Relaxed surfaces of V3Ta7O20 (Cmmm)

Miller indices refer to the conventional cell with roughly a = 6.7 Å, b = 6.7 Å, c = 15.3 Å. A slab's termination, or an adsorbate's site, needn't be the most stable one. Unless it was free, the lattice is the bulk crystal's, which may come from another functional.

A (110) slab (80 O, 28 Ta and 12 V atoms, net moment 0.4 μB), relaxed in r2SCAN with the first 70 atoms held:
120
Lattice="4.7761 0 0 -0.0045 15.1667 0 0 0 33.5692" pbc="T T F"
O 3.854 4.532 11.73
O 3.851 10.634 11.732
O 3.792 1.583 11.788
O 3.786 7.582 11.795
O 3.79 13.583 11.79
O 1.405 2.965 12.228
O 1.402 6.154 12.225
O 1.401 9.013 12.226
O 1.403 12.202 12.229
O 1.477 -0.001 12.298
Ta 2.373 1.543 13.2
V 2.373 4.553 13.202
Ta 2.372 7.583 13.201
V 2.372 10.613 13.2
Ta 2.371 13.623 13.202
O 3.272 0.001 14.104
O 3.342 2.964 14.173
O 3.343 6.153 14.176
O 3.342 9.012 14.177
O 3.34 12.201 14.174
O 0.954 1.583 14.612
O 0.958 7.584 14.607
O 0.952 13.583 14.614
O 0.893 4.532 14.67
O 0.89 10.634 14.672
V 4.749 -0.001 15.588
Ta 4.747 3 15.589
Ta 4.748 6.042 15.586
Ta 4.745 9.124 15.59
Ta 4.746 12.165 15.588
O 3.827 4.531 16.504
O 3.824 10.633 16.507
O 3.765 1.582 16.563
O 3.759 7.581 16.569
O 3.763 13.583 16.565
O 1.377 2.964 17.003
O 1.375 6.154 17
O 1.374 9.012 17.001
O 1.375 12.201 17.003
O 1.445 15.165 17.073
Ta 2.346 1.542 17.975
V 2.345 4.552 17.977
Ta 2.345 7.582 17.976
V 2.344 10.613 17.974
Ta 2.344 13.622 17.976
O 3.245 0 18.879
O 3.314 2.964 18.948
O 3.312 12.2 18.949
O 3.316 6.153 18.951
O 3.315 9.011 18.952
O 0.927 1.582 19.387
O 0.866 4.531 19.445
O 0.931 7.583 19.382
O 0.863 10.633 19.447
O 0.925 13.582 19.389
V 4.721 -0.001 20.363
Ta 4.72 2.999 20.363
Ta 4.721 6.041 20.361
Ta 4.718 9.123 20.365
Ta 4.719 12.165 20.363
O 3.738 1.581 21.338
O 3.799 4.53 21.279
O 3.732 7.58 21.344
O 3.796 10.632 21.282
O 3.736 13.582 21.34
O 1.35 2.963 21.778
O 1.347 6.153 21.775
O 1.346 9.011 21.776
O 1.348 12.2 21.778
O 1.418 15.164 21.848
O 1.907 2.916 7.363
O 1.782 6.118 7.426
O 1.794 9.053 7.419
O 1.924 12.258 7.351
O 1.639 0.002 7.49
V 2.451 4.531 8.44
Ta 2.268 7.587 8.394
V 2.447 10.644 8.444
Ta 2.274 1.53 8.487
Ta 2.275 13.642 8.482
O 3.511 0 9.14
O 3.511 6.161 9.332
O 3.502 9.008 9.343
O 3.492 2.912 9.352
O 3.486 12.257 9.359
O 1.009 7.595 9.832
O 1.005 1.566 9.868
O 1 4.517 9.91
O 0.983 10.637 9.919
O 1.002 13.598 9.864
V 4.762 0 10.803
Ta 4.75 3.046 10.832
Ta 0.001 6.038 10.776
Ta 4.763 9.123 10.791
Ta 4.749 12.131 10.832
Ta 2.316 1.528 22.727
Ta 2.283 7.584 22.698
Ta 2.314 13.64 22.727
V 2.333 4.56 22.759
V 2.337 10.601 22.761
O 3.262 -0.001 23.656
O 3.328 2.979 23.724
O 3.369 6.151 23.736
O 3.367 9.006 23.736
O 3.323 12.181 23.724
O 1.024 1.665 24.225
O 1.051 7.583 24.247
O 1.022 13.495 24.223
O 1.047 4.621 24.411
O 1.045 10.541 24.415
Ta 4.597 2.978 25.112
Ta 4.651 6.042 25.09
Ta 4.648 9.118 25.092
Ta 4.595 12.182 25.109
V 4.762 15.161 25.102
O 3.973 4.577 26.093
O 3.965 10.585 26.089
O 4.16 1.632 26.228
O 4.165 13.523 26.233
O 4.4 7.582 26.265

A (001) slab (40 O, 14 Ta and 6 V atoms), relaxed in r2SCAN:
60
Lattice="4.7761 0 0 -0.0546 9.5497 0 0 0 30.0687" pbc="T T F"
O 2.282 1.858 7.302
O 2.838 7.923 7.342
V 3.32 0.221 7.355
O 0.971 3.803 9.012
O 3.829 1.001 9.105
Ta 2.274 2.426 9.074
O 3.67 5.787 9.052
Ta 2.443 7.295 9.053
O 0.866 8.496 9.13
Ta 4.748 4.843 10.328
O 1.428 1.407 10.434
O 3.38 3.367 10.357
O 1.358 6.207 10.365
O 3.286 8.17 10.487
Ta -0.011 9.539 10.47
O 0.88 3.886 11.931
O 3.824 5.675 11.947
O 3.869 0.922 11.998
V 2.403 2.409 12.013
V 2.322 7.133 12.027
O 0.868 8.624 12.004
Ta -0.023 4.767 13.442
Ta 4.77 0.005 13.531
O 1.417 1.412 13.591
O 3.352 3.361 13.608
O 1.365 6.18 13.611
O 3.313 8.134 13.596
Ta 2.374 2.386 15.03
O 0.961 3.783 15.006
O 3.755 5.754 15.006
Ta 2.347 7.161 15.031
O 3.788 0.988 15.056
O 0.939 8.568 15.056
O 1.397 1.41 16.454
O 3.331 3.36 16.47
Ta -0.023 4.766 16.531
O 1.38 6.187 16.465
O 3.329 8.141 16.451
Ta 4.772 0.005 16.619
V 2.345 2.363 18.049
V 2.371 7.188 18.035
O 3.868 0.886 18.13
O 0.878 3.85 18.064
O 3.826 5.697 18.058
O 0.87 8.646 18.115
O 3.319 3.365 19.628
Ta 4.705 4.783 19.591
O 1.407 6.151 19.575
O 1.368 1.405 19.704
O 3.335 8.115 19.697
Ta -0.054 9.479 19.733
O 3.828 5.825 20.931
O 3.776 0.969 21.05
Ta 2.474 2.346 20.987
O 0.919 3.77 20.957
Ta 2.25 7.027 21.009
O 1.024 8.534 21.01
V 1.428 4.551 22.706
O 1.856 6.398 22.72
O 2.466 2.914 22.759

A (111) slab (120 O, 42 Ta and 18 V atoms), relaxed in r2SCAN with the first 68 atoms held:
180
Lattice="9.5498 0 0 0.0296 15.8996 0 0 0 28.6119" pbc="T T F"
O 1.432 9.606 12.006
O 6.207 9.606 12.006
O 3.88 11.301 12.021
O 8.655 11.301 12.021
O 0.982 1.803 12.052
O 5.757 1.803 12.052
O 3.369 3.252 12.05
O 8.144 3.252 12.05
V 0 0 12.508
V 4.775 0 12.508
Ta 2.402 7.95 12.508
Ta 7.177 7.95 12.508
O 0.924 4.599 12.995
O 5.699 4.599 12.995
O 3.373 6.294 13.01
O 8.147 6.294 13.01
O 1.436 12.647 12.965
O 6.21 12.647 12.965
O 3.822 14.097 12.963
O 8.597 14.097 12.963
Ta 4.775 2.862 13.41
Ta 9.55 2.862 13.41
V 2.404 10.84 13.418
V 7.179 10.84 13.418
O 0.988 7.529 13.849
O 5.763 7.529 13.849
O 3.795 1.216 13.916
O 8.57 1.216 13.916
O 3.372 9.02 13.869
O 8.147 9.02 13.869
O 1.505 15.455 13.925
O 6.28 15.455 13.925
Ta 4.778 5.764 14.322
Ta 9.553 5.764 14.322
Ta 2.402 13.711 14.321
Ta 7.177 13.711 14.321
O 1.407 2.404 14.748
O 6.182 2.404 14.748
O 3.854 4.048 14.743
O 8.629 4.048 14.743
O 0.923 10.418 14.829
O 5.698 10.418 14.829
O 3.37 12.063 14.824
O 8.145 12.063 14.824
Ta 4.774 8.703 15.249
Ta 9.549 8.703 15.249
Ta 2.375 0.755 15.25
Ta 7.15 0.755 15.25
O 3.301 14.911 15.646
O 8.076 14.911 15.646
O 1.405 5.446 15.703
O 6.18 5.446 15.703
O 3.789 6.937 15.722
O 8.564 6.937 15.722
O 0.982 13.25 15.656
O 5.757 13.25 15.656
V 2.373 3.626 16.154
V 7.148 3.626 16.154
Ta 4.777 11.605 16.162
Ta 9.552 11.605 16.162
O 0.955 0.37 16.608
O 5.73 0.37 16.608
O 3.342 1.819 16.606
O 8.117 1.819 16.606
O 1.405 8.172 16.562
O 6.18 8.172 16.562
O 3.853 9.868 16.577
O 8.628 9.868 16.577
O 2.038 10.665 7.168
O 6.813 10.665 7.168
O 0.66 3.266 7.432
O 5.435 3.266 7.432
V 4.752 1.458 8.15
V 9.527 1.458 8.15
O 3.633 7.876 8.202
O 8.407 7.876 8.202
Ta 2.493 9.386 8.334
Ta 7.268 9.386 8.334
O 1.575 13.99 8.271
O 6.35 13.99 8.271
O 3.775 15.73 8.311
O 8.55 15.73 8.311
O 0.91 5.995 8.46
O 5.685 5.995 8.46
V 2.358 12.235 8.82
V 7.132 12.235 8.82
Ta 0.223 4.187 8.928
Ta 4.998 4.187 8.928
O 3.732 2.729 9.349
O 8.507 2.729 9.349
O 1.486 1.009 9.379
O 6.261 1.009 9.379
O 0.969 8.968 9.366
O 5.744 8.968 9.366
O 3.471 10.569 9.374
O 8.246 10.569 9.374
Ta 2.466 15.084 9.413
Ta 7.241 15.084 9.413
Ta 4.756 7.093 9.664
Ta 9.531 7.093 9.664
O 3.752 5.542 10.078
O 8.527 5.542 10.078
O 1.47 3.811 10.236
O 6.245 3.811 10.236
O 3.422 13.467 10.177
O 8.197 13.467 10.177
O 0.959 11.808 10.273
O 5.734 11.808 10.273
Ta 2.469 2.028 10.768
Ta 7.243 2.028 10.768
Ta 0.03 10.203 10.857
Ta 4.805 10.203 10.857
O 3.795 8.421 11.029
O 8.569 8.421 11.029
O 3.352 0.426 11.098
O 8.127 0.426 11.098
O 1.368 6.91 11.107
O 6.143 6.91 11.107
O 1.035 14.717 11.061
O 5.81 14.717 11.061
Ta 0.058 13.204 11.542
Ta 4.832 13.204 11.542
V 2.381 5.088 11.606
V 7.156 5.088 11.606
Ta 2.362 6.429 17.043
Ta 7.137 6.429 17.043
V 4.765 14.447 17.061
V 9.54 14.447 17.061
O 3.737 12.667 17.521
O 8.512 12.667 17.521
O 0.897 3.248 17.59
O 5.672 3.248 17.59
O 3.341 4.884 17.615
O 8.116 4.884 17.615
O 1.35 11.257 17.571
O 6.125 11.257 17.571
Ta 0.059 1.541 17.877
Ta 4.834 1.541 17.877
V 2.363 9.45 17.916
V 7.138 9.45 17.916
O 3.345 7.681 18.39
O 8.12 7.681 18.39
O 3.847 15.749 18.429
O 8.622 15.749 18.429
O 0.989 6.116 18.547
O 5.764 6.116 18.547
O 1.352 14.041 18.591
O 6.127 14.041 18.591
Ta 2.334 12.399 18.921
Ta 7.109 12.399 18.921
Ta 0.067 4.338 19.142
Ta 4.842 4.338 19.142
O 1.314 0.919 19.293
O 6.089 0.919 19.293
O 3.842 2.629 19.291
O 8.617 2.629 19.291
O 1.1 8.814 19.44
O 5.875 8.814 19.44
O 3.358 10.66 19.364
O 8.133 10.66 19.364
Ta 4.551 7.307 19.735
Ta 9.326 7.307 19.735
Ta 2.596 15.29 19.729
Ta 7.37 15.29 19.729
O 3.281 13.542 20.156
O 8.056 13.542 20.156
O 1.358 3.796 20.293
O 6.133 3.796 20.293
Ta 0.093 10.216 20.347
Ta 4.868 10.216 20.347
O 3.997 5.602 20.353
O 8.772 5.602 20.353
O 1.188 11.721 20.391
O 5.963 11.721 20.391
V 2.343 2.127 20.534
V 7.118 2.127 20.534
O 4.072 8.49 21.102
O 8.847 8.49 21.102
O 2.905 0.325 21.258
O 7.68 0.325 21.258

A (112) slab (80 O, 28 Ta and 12 V atoms, net moment 1.5 μB), relaxed in r2SCAN with the first 63 atoms held:
120
Lattice="4.7761 0 0 -0.0591 17.9215 0 0 0 31.9306" pbc="T T F"
O 0.956 0.685 11.943
V 4.749 2.544 11.924
O 3.765 4.402 11.906
V 2.317 15.34 12.329
O 3.285 17.203 12.307
O 1.346 13.467 12.358
Ta 4.721 10.199 12.744
O 0.866 8.434 12.773
O 3.732 12.026 12.755
Ta 2.346 5.121 13.122
O 1.45 3.334 13.181
O 3.314 6.843 13.188
Ta 4.751 0.005 13.523
O 3.768 1.724 13.594
O 0.836 16.142 13.564
O 1.347 11.047 13.88
Ta 2.318 12.776 13.945
O 3.288 14.505 14.01
O 0.927 5.907 14.295
O 3.799 9.41 14.326
Ta 4.72 7.627 14.367
O 1.38 0.789 14.702
O 3.245 4.298 14.709
Ta 2.348 2.51 14.768
O 0.903 13.527 15.134
Ta 4.691 15.353 15.146
O 3.769 17.119 15.117
O 3.289 12.086 15.532
O 1.35 8.35 15.582
V 2.318 10.213 15.561
O 3.738 6.946 15.946
O 0.929 3.229 15.984
V 4.721 5.087 15.965
O 3.317 1.825 16.348
O 1.319 16.01 16.399
V 2.29 17.884 16.37
O 0.839 10.977 16.814
Ta 4.693 12.743 16.785
O 3.704 14.57 16.796
O 1.422 5.877 17.222
Ta 2.319 7.665 17.163
O 3.287 9.386 17.229
O 0.868 0.764 17.605
Ta 4.723 2.548 17.564
O 3.74 4.268 17.635
O 1.32 13.591 17.921
Ta 2.29 15.32 17.986
O 3.26 17.049 18.05
O 0.899 8.451 18.336
Ta 4.692 10.17 18.407
O 3.772 11.954 18.367
O 1.353 3.332 18.743
O 3.217 6.841 18.749
Ta 2.321 5.054 18.809
O 3.801 1.741 19.158
O 0.876 16.07 19.175
Ta 4.663 17.897 19.187
O 1.323 10.894 19.623
V 2.291 12.756 19.602
O 3.261 14.63 19.573
O 0.902 5.773 20.025
V 4.694 7.631 20.006
O 3.711 9.49 19.987
O 1.579 3.532 7.402
O 3.545 7.007 7.395
V 2.424 5.373 7.73
O 3.689 1.651 7.777
O 0.51 16.056 7.858
V 4.704 0.051 8.105
Ta 2.405 2.583 8.711
Ta 4.464 7.662 8.849
O 3.667 9.457 8.777
O 0.896 6.036 8.854
O 1.447 0.802 9.14
O 3.419 4.283 9.097
O 0.715 13.615 9.503
Ta 0.127 15.486 9.549
O 3.646 17.037 9.579
O 1.288 8.607 9.719
Ta 2.454 10.183 10.045
O 3.245 11.91 10.046
O 1.001 3.321 10.236
Ta 0.051 4.923 10.317
O 3.702 6.833 10.317
O 3.331 1.78 10.644
Ta 2.441 0.151 10.75
O 1.4 16.203 10.675
O 0.841 10.993 11.034
Ta 4.654 12.856 11.031
O 3.726 14.555 11.044
V 2.244 7.631 11.522
O 1.339 5.796 11.572
O 3.257 9.461 11.562
O 1.375 0.725 20.394
V 2.429 2.522 20.415
O 3.333 4.365 20.354
O 0.933 13.634 20.813
Ta 4.665 15.336 20.948
O 3.728 17.129 20.885
O 1.279 8.395 21.327
Ta 2.211 10.059 21.25
O 3.174 11.881 21.303
O 0.987 3.283 21.584
Ta 4.714 4.992 21.631
O 3.705 6.782 21.615
O 1.334 16.215 21.933
Ta 2.14 0.051 21.958
Ta 4.708 12.563 22.074
O 3.361 1.573 22.217
O 0.983 11.067 22.434
O 3.916 14.408 22.384
O 1.164 5.989 22.821
Ta 2.51 7.481 22.846
O 3.108 9.308 22.808
O 3.639 4.215 23.147
O 0.962 0.745 23.222
Ta 0.12 2.583 23.17
V 2.124 4.893 24.228
O 2.962 6.783 24.461
O 1.085 3.223 24.597
